Relaxed surfaces of Na2CdSiO4 (I-42m)

Miller indices refer to the conventional cell with roughly a = 4.7 Å, c = 10.2 Å. A slab's termination, or an adsorbate's site, needn't be the most stable one. Unless it was free, the lattice is the bulk crystal's, which may come from another functional.

A (110) slab (4 Cd, 8 Na, 16 O and 4 Si atoms), relaxed in r2SCAN:
32
Lattice="5.979 0 0 -2.3621 5.4926 0 0 0 27.973" pbc="T T F"
Na 3.945 2.31 7.61
O 0.049 2.493 8.354
O 2.568 3.942 8.356
Cd 0.199 0.232 8.963
O 2.275 1.36 9.005
Si 1.525 2.841 9.051
Na 3.236 0.071 10.615
Na -0.997 2.749 10.592
O 1.153 3.364 10.552
O 5.436 0.55 10.983
O 1.8 0.531 12.34
O 3.952 3.825 12.271
Si -2.11 5.47 12.3
Cd 2.039 2.724 12.409
O 5.384 0.504 13.606
Na -0.946 2.718 13.957
Na 0.862 5.464 14.016
O 1.214 3.25 14.367
O 3.609 3.277 15.633
Cd -2.132 5.47 15.564
O 2.143 1.078 15.702
Si 2.061 2.723 15.673
O 1.265 3.296 16.99
Na 3.173 0.003 17.381
O 5.323 0.617 17.421
Na -0.935 2.817 17.358
Si 5.695 0.095 18.922
Cd 2.008 2.979 19.01
O 4.084 4.106 18.968
O 0.759 1.196 19.617
O 1.857 5.239 19.619
Na -0.225 5.056 20.363

A (110) slab (4 Cd, 8 Na, 16 O and 4 Si atoms), relaxed in r2SCAN with the first 12 atoms held:
32
Lattice="5.979 0 0 -2.3621 5.4926 0 0 0 27.6457" pbc="T T F"
Si 0 0 12.342
O 1.547 0.558 12.342
Cd 1.808 2.746 12.342
O 3.715 3.851 12.342
O 5.156 0.542 13.659
Na 2.989 0 13.986
Na -1.181 2.746 13.986
O 0.986 3.288 14.314
Cd 0 0 15.631
O 1.907 1.105 15.631
Si 1.808 2.746 15.631
O 3.355 3.304 15.631
Na -1.06 2.713 7.447
Na 0.706 5.394 7.447
O 1.016 3.268 7.625
O 1.944 1.077 8.919
Si 1.815 2.742 8.935
O 3.395 3.281 8.919
Cd -2.303 5.454 9.144
O 1.038 3.254 10.287
Na -1.161 2.738 10.726
Na 0.643 5.477 10.726
O 5.154 0.543 11.014
O 0.971 3.298 16.928
O 4.908 0.705 17.24
Na 2.773 0.009 17.586
Na 4.704 2.942 17.586
Si 5.391 0.387 18.785
O 0.933 0.898 19.028
Cd 1.988 2.628 18.989
O 3.161 4.281 19.028
O 4.134 1.215 19.415

A (001) slab (3 Cd, 6 Na, 12 O and 3 Si atoms), relaxed in r2SCAN:
24
Lattice="4.6503 0 0 0 4.6503 0 0 0 29.8006" pbc="T T F"
Na 0 2.325 7.69
O 1.414 1.368 8.922
O 3.236 3.282 8.922
Cd 0 0 9.926
Si 2.325 2.325 9.901
O 3.265 1.407 10.894
O 1.385 3.243 10.894
Na 2.325 0 12.396
Na 0 2.325 12.412
O 0.933 0.93 13.915
O 3.718 3.72 13.915
Si 0 0 14.9
Cd 2.325 2.325 14.9
O 3.718 0.93 15.885
O 0.933 3.72 15.885
Na 2.325 0 17.404
Na 0 2.325 17.389
O 1.385 1.407 18.907
O 3.265 3.243 18.907
Cd 0 0 19.875
Si 2.325 2.325 19.899
O 3.236 1.368 20.878
O 1.414 3.282 20.878
Na 0 2.325 22.111

A (112) slab (4 Cd, 8 Na, 16 O and 4 Si atoms), relaxed in r2SCAN with the first 12 atoms held:
32
Lattice="5.979 0 0 0 6.5765 0 0 0 25.2585" pbc="T T F"
Cd 2.362 0 11.798
Na 5.352 1.644 11.798
Si 2.362 3.288 11.798
Na 5.352 4.932 11.798
O 3.185 1.971 12.34
O 3.185 4.605 12.34
O 0.815 3.288 12.356
O 0.455 0 12.903
Si 0.554 0 14.544
Na 3.543 1.644 14.544
Cd 0.554 3.288 14.544
Na 3.543 4.932 14.544
O 3.842 0 7.413
Na 1.42 1.518 8.826
Na 1.42 5.058 8.826
Si 4.22 0 8.933
Cd 4.317 3.288 9.33
O 5.15 1.325 9.465
O 5.15 5.251 9.465
O 2.779 0 9.755
O 2.275 3.288 10.132
O 4.968 0 15.051
O 1.355 1.306 15.142
O 1.355 5.271 15.142
O 4.646 3.288 15.563
Cd 4.866 0 17.23
Si 4.476 3.288 17.207
Na 1.435 1.807 17.378
Na 1.435 4.77 17.378
O 2.919 3.288 17.551
O 5.249 1.954 17.817
O 5.249 4.622 17.817

A (101) slab (6 Cd, 12 Na, 24 O and 6 Si atoms), relaxed in r2SCAN with the first 18 atoms held:
48
Lattice="5.979 0 0 -2.3621 8.5685 0 0 0 27.467" pbc="T T F"
Cd 4.171 0.763 11.626
Cd 0 5.048 11.626
O 2.264 0.055 12.474
O 4.072 4.339 12.474
Na 1.181 2.025 12.68
Na 2.989 6.31 12.68
O 4.993 1.929 13.305
O 0.823 6.213 13.305
Si 4.171 3.287 13.734
Si 0 7.571 13.734
O 2.623 2.929 14.162
O -1.547 7.214 14.162
Na 5.352 0.265 14.787
Na 1.181 4.549 14.787
O -0.986 3.951 14.994
O 0.823 8.235 14.994
Cd 2.362 1.527 15.841
Cd 4.171 5.811 15.841
O 0.08 3.284 8.124
Na -0.865 5.261 8.208
O 1.582 7.792 8.178
Cd 5.705 0.182 8.306
Na 3.076 1.492 8.279
O 3.003 5.614 9.007
O 1.173 1.178 9.317
Si 1.905 6.702 9.44
Si 0.202 2.565 9.532
O 4.641 2.034 9.907
O 0.397 6.245 9.87
Na 3.116 3.84 10.401
Na -1.014 7.853 10.599
O 2.648 7.56 10.671
O 0.937 3.274 10.803
O 0.511 0.685 16.665
Na -0.639 2.629 16.746
O 2.217 5.346 16.785
Na 0.897 7.126 16.895
O 3.226 2.922 17.42
O -1.324 6.779 17.72
Si 2.188 4.093 17.893
Si -1.331 8.439 17.995
O 0.671 3.65 18.102
O 2.563 0.165 18.35
Na -0.881 4.842 18.934
Na 4.016 1.519 19.105
O 5.838 0.074 19.162
Cd 2.783 6.718 19.199
O 2.827 4.696 19.327

A (112) slab (12 Cd, 24 Na, 48 O and 12 Si atoms), relaxed in r2SCAN with the first 36 atoms held:
96
Lattice="6.5765 0 0 0 17.9369 0 0 0 25.2585" pbc="T T F"
Na 1.644 0.627 11.798
Na 4.932 0.627 11.798
Cd 0 3.617 11.798
Si 3.288 3.617 11.798
Na 1.644 6.606 11.798
Na 4.932 6.606 11.798
Cd 0 9.596 11.798
Si 3.288 9.596 11.798
Na 1.644 12.585 11.798
Na 4.932 12.585 11.798
Cd 0 15.575 11.798
Si 3.288 15.575 11.798
O 1.971 2.794 12.34
O 4.605 2.794 12.34
O 1.971 8.773 12.34
O 4.605 8.773 12.34
O 1.971 14.752 12.34
O 4.605 14.752 12.34
O 3.288 5.164 12.356
O 3.288 11.143 12.356
O 3.288 17.122 12.356
O 0 5.524 12.903
O 0 11.503 12.903
O 0 17.482 12.903
Na 1.644 2.436 14.544
Na 4.932 2.436 14.544
Si 0 5.425 14.544
Cd 3.288 5.425 14.544
Na 1.644 8.415 14.544
Na 4.932 8.415 14.544
Si 0 11.404 14.544
Cd 3.288 11.404 14.544
Na 1.644 14.394 14.544
Na 4.932 14.394 14.544
Si 0 17.383 14.544
Cd 3.288 17.383 14.544
O 1.395 1.32 8.249
O 5.181 1.319 8.249
O 1.395 7.298 8.249
O 5.181 7.298 8.249
O 1.395 13.276 8.249
O 5.181 13.276 8.249
Cd 3.288 2.048 8.769
Cd 3.288 8.026 8.77
Cd 3.288 14.005 8.77
Si 0 1.62 9.099
Na 1.46 4.927 9.145
Na 5.116 4.927 9.145
Si 0 7.599 9.099
Na 1.46 10.907 9.145
Na 5.116 10.907 9.145
Si 0 13.578 9.099
Na 1.46 16.886 9.146
Na 5.117 16.886 9.146
O 0 3.185 9.619
O 0 9.164 9.619
O 0 15.143 9.619
O 3.288 3.782 10.134
O 3.288 9.761 10.134
O 3.288 15.74 10.134
O 0 0.457 10.245
O 0 6.436 10.245
O 0 12.415 10.246
O 0.001 0.998 15.079
O 1.308 4.618 15.138
O 5.268 4.617 15.137
O -0.001 6.977 15.079
O 1.308 10.597 15.138
O 5.269 10.596 15.137
O 0 12.956 15.079
O 1.308 16.575 15.137
O 5.269 16.575 15.138
O 3.289 1.388 15.484
O 3.288 7.367 15.483
O 3.288 13.346 15.483
Si 3.291 1.349 17.131
Si 3.287 7.328 17.131
Si 3.287 13.307 17.131
Cd 0.009 1.598 17.15
Cd 6.572 7.578 17.15
Cd 6.573 13.557 17.15
Na 4.783 4.36 17.35
Na 1.788 4.37 17.353
Na 1.796 10.342 17.351
Na 4.792 10.348 17.352
Na 1.791 16.32 17.351
Na 4.787 16.327 17.352
O 1.95 2.201 17.622
O 4.639 2.19 17.62
O 1.94 8.172 17.62
O 4.629 8.179 17.621
O 1.941 14.151 17.621
O 4.63 14.157 17.62
O 3.292 5.829 17.673
O 3.292 11.808 17.673
O 3.285 17.787 17.673
